Relaxed point defects in YLuO3 (R-3)

Each is one defect in a periodic cell, named by the atoms that it adds and removes. Nearby atoms may have rearranged, and its site needn't be the most stable one. Unless it was free, the lattice is the bulk crystal's, which may come from another functional.

F in place of one O atom (FLu12O35Y12, charge -1), loosely relaxed in r2SCAN:
60
Lattice="-2.8526 8.2348 -4.9904 -5.7052 6.5878 4.9904 5.7052 6.5878 4.9904" pbc="T T T"
O -2.22 6.382 -3.828
O -1.679 9.81 -3.707
Lu -2.853 8.209 -2.759
O -0.812 11.727 -1.279
O -0.921 4.721 -1.215
O -3.813 9.649 -1.168
O -4.04 13.163 -1.225
Y -2.843 11.483 -0.36
Y -0.057 6.637 -0.342
Y -0.012 3.291 0.419
Y 0.008 13.175 0.397
Y -2.882 8.27 0.509
Y -5.746 13.235 0.485
O -4.665 15.159 1.059
O 1.128 11.463 1.247
O -2.048 3.109 1.29
O 0.812 5.15 1.292
O -1.7 6.576 1.336
O -4.972 8.06 1.288
O -4.563 11.536 1.301
O -2.032 12.982 1.276
O 0.87 15.032 1.304
O -1.684 16.464 1.263
O 0.888 7.985 1.358
O -2.11 10.104 1.386
Lu -0.048 9.835 2.075
Lu -2.843 14.829 2.146
Lu -2.864 4.93 2.21
Lu 2.82 4.948 2.157
Lu -5.733 9.915 2.186
F -6.206 14.04 2.615
Lu 2.814 11.512 2.814
Lu -5.723 16.436 2.831
Lu -0.016 6.571 2.9
Lu -2.876 11.566 2.892
Lu -0.014 16.477 2.861
O -3.741 6.39 3.745
O -0.835 8.45 3.686
O 1.652 9.901 3.726
O -0.859 11.337 3.732
O -1.168 14.844 3.735
O -3.733 16.235 3.714
O 1.983 6.383 3.78
O 4.876 8.415 3.756
O -4.071 9.947 3.773
O 2.092 13.343 3.779
O -3.673 13.386 3.774
O -0.828 18.306 3.762
Y 2.836 8.249 4.623
Y -2.855 8.252 4.572
Y 0.011 13.183 4.613
Y -2.876 18.114 4.573
Y -0.03 9.886 5.354
Y -2.851 14.814 5.384
O -1.999 16.686 6.249
O -2.08 9.728 6.252
O 0.855 11.733 6.263
O -1.687 13.134 6.251
Lu -0.027 13.178 7.839
O -1.209 11.555 8.701

F in place of one O atom (FLu12O35Y12, charge -3), relaxed in r2SCAN:
60
Lattice="-2.8526 8.2348 -4.9904 -5.7052 6.5878 4.9904 5.7052 6.5878 4.9904" pbc="T T T"
Lu -2.79 8.155 -2.87
O -0.873 4.702 -1.252
O -3.646 9.674 -1.277
O -0.846 11.693 -1.258
O -4.028 13.188 -1.226
Y -0.093 6.714 -0.513
Y -2.865 11.535 -0.34
F -0.563 9.058 -0.197
Y -0.015 3.319 0.39
Y -2.86 8.217 0.353
Y 0.035 13.148 0.423
Y -5.725 13.305 0.593
O -4.597 15.212 0.991
O -7.879 12.933 1.145
O 1.207 1.615 1.208
O 1.165 11.407 1.189
O 0.847 15.054 1.215
O -2.053 3.122 1.262
O 0.849 5.113 1.278
O -1.725 6.559 1.296
O -4.953 8.013 1.27
O -4.563 11.55 1.293
O -2.012 12.978 1.295
O -1.656 16.451 1.261
O 0.969 7.958 1.414
O -2.146 10.117 1.378
Lu -0.052 9.816 2.027
Lu -2.861 4.925 2.25
Lu 2.818 4.89 2.181
Lu -5.699 9.888 2.15
Lu -2.832 14.819 2.172
Lu 0.004 6.55 2.817
Lu 2.838 11.57 2.828
Lu -5.677 16.382 2.756
Lu 0.057 16.436 2.821
Lu -2.867 11.541 2.886
O 1.748 13.319 3.508
O -0.795 8.432 3.641
O 4.872 8.413 3.714
O -4.072 9.938 3.741
O 1.673 9.919 3.717
O -0.876 11.285 3.73
O -3.678 16.233 3.684
O -0.781 18.247 3.745
O 1.973 6.335 3.791
O -3.757 6.372 3.772
O -3.578 13.359 3.802
O -1.144 14.879 3.757
Y -2.844 8.261 4.512
Y 2.835 8.226 4.579
Y -0.04 13.155 4.63
Y -2.822 18.083 4.555
Y -0.004 9.85 5.325
Y -2.844 14.802 5.407
O -2.046 9.723 6.206
O -1.975 16.679 6.248
O 0.848 11.701 6.28
O -1.725 13.121 6.31
Lu -0.029 13.16 7.84
O -1.192 11.523 8.712

F in place of one O atom (FLu12O35Y12, charge -2, atomic moments summing to 0.7 μB), relaxed in r2SCAN:
60
Lattice="-2.8526 8.2348 -4.9904 -5.7052 6.5878 4.9904 5.7052 6.5878 4.9904" pbc="T T T"
O -1.67 9.83 -3.777
Lu -2.843 8.17 -2.907
O -3.648 9.671 -1.286
O -0.845 11.688 -1.27
O -0.883 4.71 -1.246
O -4.042 13.196 -1.217
Y -0.062 6.682 -0.453
Y -2.874 11.541 -0.344
F -0.528 9.048 -0.166
Y -2.846 8.235 0.349
Y -0.018 3.31 0.39
Y 0.023 13.14 0.399
Y -5.746 13.268 0.568
O -7.899 12.949 1.133
O -4.667 15.166 1.07
O 1.159 11.417 1.203
O 0.828 15.047 1.221
O -2.056 3.122 1.261
O 0.837 5.115 1.276
O -1.702 6.578 1.296
O -4.919 8.03 1.256
O -4.565 11.539 1.288
O -2.016 12.978 1.286
O -1.664 16.461 1.255
O 0.995 7.947 1.437
O -2.155 10.107 1.377
Lu -0.049 9.809 2.036
Lu -2.855 4.936 2.231
Lu 2.821 4.902 2.164
Lu -5.697 9.887 2.155
Lu -2.826 14.83 2.154
Lu 0.009 6.553 2.843
Lu 2.838 11.54 2.809
Lu -5.706 16.386 2.786
Lu 0.044 16.46 2.823
Lu -2.868 11.542 2.884
O 1.877 13.334 3.594
O -0.805 8.425 3.669
O 4.87 8.405 3.712
O -4.068 9.933 3.749
O 1.665 9.92 3.713
O -0.866 11.301 3.718
O -1.135 14.864 3.733
O -3.683 16.227 3.682
O -0.786 18.268 3.747
O 1.979 6.33 3.786
O -3.752 6.373 3.764
O -3.613 13.374 3.777
Y -2.848 8.252 4.537
Y -2.839 18.083 4.541
Y 2.827 8.228 4.572
Y -0.015 13.158 4.607
Y -0.007 9.87 5.332
Y -2.832 14.805 5.392
O -2.055 9.709 6.218
O -1.969 16.683 6.237
O 0.86 11.716 6.266
O -1.695 13.115 6.273
Lu -0.021 13.161 7.827
O -1.193 11.53 8.697

F in place of one O atom (FLu12O35Y12, atomic moments summing to 0.6 μB), loosely relaxed in r2SCAN:
60
Lattice="-2.8526 8.2348 -4.9904 -5.7052 6.5878 4.9904 5.7052 6.5878 4.9904" pbc="T T T"
O -2.169 6.418 -3.801
O -1.652 9.791 -3.709
Lu -2.923 8.223 -2.865
O -3.692 9.641 -1.261
O -0.821 11.709 -1.298
O -0.92 4.628 -1.186
F -1.177 8.469 -1.065
Y 0.022 6.533 -0.477
Y -2.875 11.533 -0.403
Y 0.009 3.263 0.423
Y -0.009 13.153 0.352
Y -2.928 8.239 0.484
Y -5.719 13.207 0.556
O 0.858 5.155 1.216
O -1.69 6.566 1.24
O 0.795 8.056 1.198
O -4.511 11.434 1.235
O -2.039 12.984 1.245
O -4.739 15.143 1.17
O -2.024 3.096 1.306
O -4.928 8.053 1.288
O -1.981 10.082 1.256
O 1.159 11.501 1.255
O 0.848 15.011 1.256
O -1.659 16.449 1.275
Lu 2.842 4.982 2.125
Lu 0.008 9.874 2.132
Lu -2.841 4.94 2.209
Lu -5.724 9.888 2.193
Lu -2.83 14.812 2.156
Lu -5.631 16.541 2.741
Lu -0.007 6.595 2.798
Lu -2.843 11.518 2.821
Lu 2.857 11.537 2.829
Lu -0.003 16.486 2.865
O -1.164 4.996 3.748
O -3.724 6.37 3.747
O 1.993 6.397 3.701
O -0.803 8.427 3.694
O -4.031 9.918 3.739
O 1.679 9.911 3.726
O -0.849 11.319 3.723
O -1.156 14.854 3.739
O -3.709 16.252 3.716
O 4.906 8.378 3.768
O -3.586 13.335 3.771
O 2.105 13.391 3.763
O -0.792 18.295 3.775
Y -2.838 8.218 4.546
Y 2.856 8.243 4.611
Y -0.002 13.164 4.597
Y -2.842 18.126 4.59
Y 0.01 9.877 5.366
Y -2.851 14.828 5.378
O -2.052 9.734 6.226
O 0.876 11.733 6.247
O -1.658 13.157 6.242
O -1.993 16.693 6.259
Lu -0.001 13.157 7.838
O -1.196 11.534 8.682

F in place of one O atom (FLu26O77Y26, charge +1), relaxed in r2SCAN:
130
Lattice="-2.8526 11.5287 4.9904 11.4104 -3.2939 4.9904 8.5578 8.2348 -4.9904" pbc="T T T"
Lu 8.477 8.234 -2.893
Lu 8.566 4.939 -2.136
Lu 5.705 9.897 -2.138
O 4.845 4.729 -1.258
O 4.535 8.265 -1.259
O 7.747 9.636 -1.269
O 10.6 11.721 -1.268
O 7.38 13.207 -1.255
O 10.553 4.713 -1.239
O 7.805 6.806 -1.239
O 13.451 6.761 -1.247
F 10.291 8.271 -1.248
Y 2.852 1.633 -0.412
Y 5.705 6.578 -0.406
Y 17.11 6.594 -0.392
Y 8.56 11.531 -0.399
Y 5.706 16.468 -0.378
Y 11.47 6.491 -0.324
Y 11.412 3.242 0.404
Y 5.715 3.3 0.393
Y 2.85 8.239 0.392
Y 14.268 8.242 0.401
Y 5.714 13.177 0.402
Y 11.415 13.178 0.394
Y 8.488 8.23 0.459
O 6.582 5.166 1.247
O 4.046 6.567 1.245
O 9.741 6.573 1.245
O 12.209 8.044 1.24
O 9.437 10.075 1.228
O 6.888 11.479 1.248
O 3.703 0.215 1.283
O 1.181 1.596 1.294
O 6.88 1.616 1.262
O 12.593 1.588 1.264
O 3.66 3.129 1.258
O 9.37 3.103 1.262
O 15.064 3.106 1.259
O 12.266 5.133 1.264
O 17.951 5.142 1.257
O 0.861 5.156 1.263
O 15.448 6.566 1.276
O 17.938 8.042 1.276
O 0.813 8.054 1.262
O 6.495 8.059 1.264
O 3.707 10.096 1.261
O 15.132 10.095 1.263
O 12.593 11.501 1.257
O 3.671 12.995 1.266
O 9.37 12.983 1.254
O 6.567 15.04 1.277
O 12.277 15.032 1.261
O 9.739 16.432 1.265
O 4.038 16.46 1.283
O 6.538 17.949 1.298
Lu 2.851 4.984 2.149
Lu 5.709 -0.007 2.157
Lu 8.568 4.938 2.154
Lu 14.271 4.936 2.162
Lu 5.686 9.891 2.17
Lu 11.418 9.882 2.153
Lu 17.121 9.884 2.157
Lu 2.858 14.824 2.155
Lu 8.564 14.812 2.157
Lu 8.559 1.645 2.842
Lu 14.26 1.641 2.839
Lu 2.919 1.745 2.773
Lu -0.005 6.595 2.841
Lu 5.706 6.583 2.842
Lu 2.847 11.531 2.839
Lu 8.557 11.519 2.83
Lu 14.268 11.527 2.837
Lu 11.417 16.458 2.836
Lu 11.409 6.596 2.862
O 7.37 0.031 3.738
O 13.087 0.02 3.745
O 4.844 1.444 3.732
O 10.547 1.426 3.743
O 7.751 3.482 3.726
O 13.454 3.475 3.732
O 4.528 4.965 3.726
O 10.238 4.972 3.729
O 1.993 6.379 3.728
O 7.704 6.384 3.721
O 13.403 6.38 3.729
O -0.814 8.421 3.743
O 4.894 8.412 3.737
O 10.597 8.42 3.732
O 16.309 8.421 3.743
O 1.674 9.916 3.741
O 7.381 9.902 3.726
O 13.085 9.909 3.728
O -0.866 11.311 3.74
O 4.838 11.313 3.736
O 10.546 11.307 3.724
O 16.258 11.319 3.742
O 7.747 13.342 3.734
O 2.04 13.363 3.738
O 13.448 13.354 3.732
O 10.229 14.848 3.74
O 15.938 14.848 3.745
O 4.528 14.852 3.744
O 13.404 16.259 3.735
O 10.605 -1.48 3.755
Y 5.718 3.302 4.607
Y 11.412 3.289 4.602
Y 2.853 8.235 4.599
Y 8.559 8.235 4.612
Y 14.263 8.242 4.605
Y 5.703 13.164 4.603
Y 11.407 13.164 4.593
Y 11.416 -0.001 5.394
Y 8.563 4.942 5.383
Y 0.009 9.876 5.387
Y 5.706 9.877 5.389
Y 11.411 9.88 5.386
Y 14.241 14.803 5.37
O 6.522 4.76 6.25
O 12.28 11.739 6.249
O 9.738 3.267 6.252
O 9.424 6.795 6.252
O 6.884 8.203 6.255
O 12.587 8.209 6.254
O 3.665 9.696 6.255
O 9.374 9.695 6.26
O 6.566 11.734 6.258
Lu 5.709 6.586 7.146
Lu 11.413 6.589 7.149
Lu 8.552 11.513 7.16
Lu 8.557 8.224 7.828

F in place of one O atom (FLu12O35Y12, charge +1), relaxed in HSE06:
60
Lattice="-2.8526 8.2348 -4.9904 -5.7052 6.5878 4.9904 5.7052 6.5878 4.9904" pbc="T T T"
O -1.669 9.822 -3.703
Lu -2.942 8.228 -2.894
O -3.667 9.637 -1.27
O -0.828 11.718 -1.272
O -0.862 4.72 -1.23
F -1.12 8.258 -1.246
Y -2.862 11.521 -0.393
Y 0.059 6.493 -0.313
Y 0.003 3.244 0.397
Y -2.931 8.228 0.446
Y -5.696 13.176 0.38
Y -0.026 13.159 0.364
O -1.677 6.581 1.244
O 0.809 8.043 1.237
O -1.981 10.068 1.225
O -4.531 11.484 1.244
O -2.049 12.98 1.247
O 0.83 15.012 1.25
O -2.024 3.092 1.272
O 0.844 5.135 1.253
O -4.909 8.057 1.265
O 1.177 11.529 1.272
O -7.717 13.004 1.293
O -4.853 15.037 1.271
O -1.674 16.45 1.263
Lu 2.851 4.984 2.147
Lu -2.849 4.936 2.151
Lu -5.723 9.888 2.174
Lu 0.007 9.882 2.152
Lu -2.845 14.814 2.153
Lu -2.849 11.517 2.824
Lu -0.016 16.481 2.849
Lu -5.638 16.565 2.774
Lu -0.015 6.599 2.862
Lu 2.848 11.528 2.855
O -1.178 4.964 3.732
O -3.706 6.381 3.726
O 1.988 6.386 3.721
O -0.825 8.424 3.74
O -4.03 9.899 3.739
O 1.671 9.902 3.743
O -0.858 11.319 3.728
O -3.676 13.349 3.735
O -1.179 14.843 3.735
O -3.705 16.28 3.734
O -0.821 18.306 3.74
O 4.89 8.405 3.758
O 2.083 13.394 3.753
Y -2.856 8.225 4.587
Y 2.844 8.232 4.61
Y -0.01 13.165 4.594
Y -2.848 18.132 4.629
Y 0.005 9.887 5.372
Y -2.847 14.838 5.368
O 0.867 11.747 6.229
O -1.67 13.164 6.234
O -2.043 9.711 6.25
O -2.006 16.686 6.26
Lu 0 13.169 7.826
O -1.183 11.548 8.722

F in place of one O atom (FLu12O35Y12, atomic moments summing to 0.5 μB), relaxed in HSE06:
60
Lattice="-2.8526 8.2348 -4.9904 -5.7052 6.5878 4.9904 5.7052 6.5878 4.9904" pbc="T T T"
O -2.166 6.416 -3.816
O -1.651 9.801 -3.714
Lu -2.925 8.226 -2.872
O -3.689 9.642 -1.253
O -0.829 11.713 -1.295
O -0.905 4.644 -1.185
F -1.174 8.472 -1.046
Y 0.027 6.532 -0.446
Y -2.875 11.533 -0.396
Y -0.008 13.151 0.346
Y 0.008 3.266 0.413
Y -2.932 8.239 0.482
Y -5.726 13.206 0.533
O 0.853 5.146 1.221
O -1.693 6.577 1.243
O 0.806 8.053 1.202
O -4.515 11.454 1.236
O 1.159 11.505 1.248
O -2.03 12.975 1.244
O 0.841 15.007 1.25
O -4.744 15.134 1.161
O -2.014 3.086 1.302
O -4.921 8.048 1.287
O -1.994 10.079 1.258
O -1.658 16.455 1.266
Lu 2.845 4.979 2.122
Lu 0.007 9.877 2.129
Lu -2.825 14.809 2.15
Lu -2.84 4.933 2.208
Lu -5.725 9.888 2.189
Lu -5.628 16.545 2.738
Lu -0.005 6.594 2.805
Lu -2.841 11.517 2.829
Lu 2.856 11.539 2.829
Lu -0.004 16.482 2.866
O -1.162 4.983 3.746
O -3.718 6.378 3.745
O 2.001 6.4 3.708
O -0.811 8.435 3.696
O -4.032 9.908 3.741
O 1.68 9.905 3.728
O -0.84 11.325 3.73
O -1.157 14.844 3.744
O -3.703 16.251 3.716
O 4.898 8.383 3.772
O -3.601 13.339 3.776
O 2.101 13.399 3.764
O -0.804 18.294 3.772
Y -2.836 8.218 4.553
Y 2.855 8.243 4.616
Y 0 13.165 4.607
Y -2.842 18.122 4.593
Y 0.013 9.878 5.358
Y -2.852 14.827 5.371
O -2.041 9.732 6.217
O 0.87 11.73 6.243
O -1.658 13.164 6.237
O -1.998 16.69 6.255
Lu -0.004 13.155 7.842
O -1.198 11.523 8.687

F in place of one O atom (FLu12O35Y12, charge -1), relaxed in HSE06:
60
Lattice="-2.8526 8.2348 -4.9904 -5.7052 6.5878 4.9904 5.7052 6.5878 4.9904" pbc="T T T"
O -2.216 6.381 -3.832
O -1.676 9.819 -3.709
Lu -2.862 8.211 -2.775
O -0.825 11.733 -1.271
O -0.919 4.718 -1.209
O -3.802 9.65 -1.166
O -4.043 13.16 -1.221
Y -2.85 11.488 -0.353
Y -0.041 6.621 -0.341
Y -0.014 3.291 0.413
Y 0.005 13.176 0.392
Y -2.895 8.269 0.509
Y -5.746 13.234 0.483
O -4.669 15.157 1.058
O 1.128 11.472 1.242
O -2.043 3.104 1.288
O 0.81 5.14 1.29
O -1.698 6.584 1.32
O 0.889 7.98 1.345
O -4.969 8.051 1.29
O -4.564 11.541 1.299
O -2.025 12.975 1.274
O 0.858 15.031 1.298
O -1.681 16.473 1.26
O -2.122 10.097 1.379
Lu -0.05 9.834 2.068
Lu -2.839 14.828 2.143
Lu -2.863 4.933 2.205
Lu 2.823 4.944 2.158
Lu -5.734 9.912 2.185
F -6.198 14.03 2.618
Lu 2.812 11.513 2.818
Lu -5.713 16.447 2.832
Lu -0.018 6.572 2.896
Lu -2.873 11.559 2.893
Lu -0.015 16.479 2.868
O -0.84 8.456 3.687
O 1.653 9.894 3.727
O -0.851 11.34 3.735
O -1.167 14.838 3.743
O -3.72 16.241 3.716
O -3.733 6.394 3.751
O 1.986 6.385 3.785
O 4.866 8.418 3.763
O -4.074 9.936 3.777
O -3.668 13.386 3.78
O 2.082 13.353 3.782
O -0.835 18.314 3.765
Y 2.834 8.25 4.629
Y -2.851 8.254 4.583
Y 0.009 13.18 4.622
Y -2.875 18.117 4.582
Y -0.024 9.889 5.344
Y -2.853 14.814 5.379
O -2.067 9.733 6.238
O -1.686 13.142 6.25
O -2.006 16.683 6.247
O 0.85 11.733 6.259
Lu -0.03 13.177 7.849
O -1.211 11.547 8.709

F in place of one O atom (FLu12O35Y12, charge -2, atomic moments summing to 0.7 μB), loosely relaxed in HSE06:
60
Lattice="-2.8526 8.2348 -4.9904 -5.7052 6.5878 4.9904 5.7052 6.5878 4.9904" pbc="T T T"
Lu -2.829 8.171 -2.898
O -3.647 9.677 -1.279
O -0.85 11.696 -1.267
O -0.878 4.709 -1.243
O -4.042 13.186 -1.215
Y -0.069 6.679 -0.459
Y -2.872 11.541 -0.339
F -0.525 9.049 -0.162
Y -2.852 8.236 0.345
Y -0.018 3.31 0.379
Y 0.017 13.145 0.389
Y -5.745 13.267 0.562
O -7.889 12.949 1.131
O -4.67 15.159 1.066
O 1.182 1.607 1.208
O 1.158 11.433 1.203
O 0.831 15.041 1.221
O -2.045 3.114 1.26
O 0.829 5.109 1.27
O -1.704 6.588 1.291
O -4.912 8.026 1.253
O -4.564 11.545 1.283
O -2.009 12.971 1.281
O -1.665 16.465 1.25
O 0.997 7.941 1.43
O -2.163 10.102 1.372
Lu -0.045 9.811 2.036
Lu -2.853 4.935 2.227
Lu 2.819 4.904 2.159
Lu -5.699 9.886 2.152
Lu -2.825 14.824 2.155
Lu 0.006 6.554 2.841
Lu 2.838 11.546 2.815
Lu -5.705 16.389 2.784
Lu 0.039 16.458 2.825
Lu -2.867 11.539 2.884
O 1.867 13.341 3.602
O -0.816 8.432 3.671
O 4.863 8.405 3.716
O 1.671 9.911 3.72
O -0.862 11.305 3.725
O -1.135 14.855 3.739
O -3.674 16.234 3.684
O -0.795 18.271 3.748
O 1.984 6.337 3.789
O -3.747 6.375 3.768
O -4.067 9.921 3.752
O -3.616 13.372 3.784
Y -2.846 8.249 4.551
Y 2.829 8.225 4.584
Y -0.016 13.158 4.614
Y -2.837 18.084 4.554
Y -0.004 9.869 5.321
Y -2.837 14.804 5.384
O -2.045 9.712 6.21
O -1.977 16.679 6.236
O 0.857 11.711 6.261
O -1.695 13.124 6.266
Lu -0.023 13.159 7.825
O -1.195 11.522 8.702

F in place of one O atom (FLu12O35Y12, charge -3), loosely relaxed in HSE06:
60
Lattice="-2.8526 8.2348 -4.9904 -5.7052 6.5878 4.9904 5.7052 6.5878 4.9904" pbc="T T T"
Lu -2.775 8.152 -2.854
O -3.644 9.683 -1.269
O -0.848 11.703 -1.254
O -0.865 4.695 -1.248
O -4.028 13.179 -1.223
Y -0.111 6.716 -0.534
Y -2.859 11.536 -0.335
F -0.56 9.059 -0.197
Y -2.863 8.217 0.344
Y -0.013 3.317 0.381
Y 0.033 13.154 0.416
Y -5.72 13.306 0.597
O -4.595 15.21 0.981
O -7.869 12.932 1.146
O 1.209 1.626 1.205
O 1.164 11.422 1.19
O 0.85 15.052 1.214
O -2.042 3.116 1.261
O 0.839 5.108 1.273
O -1.729 6.57 1.295
O -4.947 8.005 1.264
O -4.56 11.551 1.286
O -2.002 12.97 1.293
O -1.657 16.455 1.255
O 0.969 7.953 1.405
O -2.154 10.111 1.371
Lu -0.05 9.818 2.024
Lu -5.702 9.885 2.146
Lu -2.858 4.923 2.246
Lu 2.814 4.892 2.176
Lu -2.833 14.812 2.172
Lu 0 6.552 2.817
Lu 2.838 11.579 2.84
Lu -5.671 16.387 2.753
Lu 0.053 16.435 2.825
Lu -2.867 11.537 2.886
O 1.721 13.323 3.51
O -0.807 8.441 3.641
O 4.865 8.411 3.719
O -4.07 9.925 3.743
O 1.678 9.911 3.725
O -0.874 11.288 3.735
O -3.667 16.24 3.686
O -0.79 18.252 3.746
O 1.979 6.343 3.794
O -3.751 6.374 3.778
O -3.578 13.354 3.812
O -1.146 14.871 3.762
Y -2.842 8.259 4.525
Y 2.838 8.224 4.591
Y -0.047 13.153 4.635
Y -2.819 18.083 4.57
Y -0.001 9.851 5.315
Y -2.849 14.8 5.399
O -2.037 9.728 6.196
O -1.986 16.673 6.249
O 0.845 11.697 6.275
O -1.725 13.129 6.305
Lu -0.031 13.159 7.84
O -1.192 11.515 8.718
